Relaxed surfaces of Li7Cu2N3 (R-3m)

Miller indices refer to the conventional cell with roughly a = 6.3 Å, c = 11.1 Å. A slab's termination, or an adsorbate's site, needn't be the most stable one. Unless it was free, the lattice is the bulk crystal's, which may come from another functional.

A (11-20) slab (8 Cu, 28 Li and 12 N atoms), relaxed in r2SCAN+rVV10 with the first 18 atoms held:
48
Lattice="5.183 0 0 -2.5035 7.774 0 0 0 25.7158" pbc="T T F"
N 2.591 0 11.28
Cu 3.901 1.295 11.28
N 0.023 2.585 11.28
Li 1.34 3.887 11.28
N 2.657 5.189 11.28
Cu -1.221 6.479 11.28
Li 1.308 1.298 12.334
Li -1.252 3.887 12.328
Li 1.372 6.476 12.334
Li 2.591 0 13.388
Li 0.032 2.589 13.382
Li 2.648 5.185 13.382
Li 0 0 14.436
N 1.317 1.302 14.436
Cu 2.622 2.592 14.436
N -1.252 3.887 14.436
Cu 0.058 5.182 14.436
N 1.362 6.472 14.436
Li 2.591 0 7.04
Li 0.136 2.673 7.041
Li 2.543 5.101 7.041
Cu 2.644 2.581 8.049
Cu 0.035 5.193 8.049
Li 0 0 8.052
N 1.333 1.306 8.125
N -1.252 3.887 8.139
N 1.347 6.468 8.125
Li 2.591 0 9.16
Li -0.006 2.549 9.168
Li 2.686 5.225 9.168
Li 1.329 1.316 10.226
Li -1.252 3.887 10.234
Li 1.35 6.458 10.226
Li 2.591 0 15.481
Li 0.01 2.571 15.49
Li 2.669 5.203 15.49
Li 1.346 1.338 16.548
Li 1.333 6.436 16.548
Li -1.252 3.887 16.556
N 2.591 0 17.577
N 0.007 2.581 17.591
N 2.672 5.193 17.591
Cu 3.879 1.306 17.667
Li 1.34 3.887 17.664
Cu -1.199 6.468 17.667
Li 1.203 1.214 18.675
Li -1.252 3.887 18.676
Li 1.476 6.56 18.675
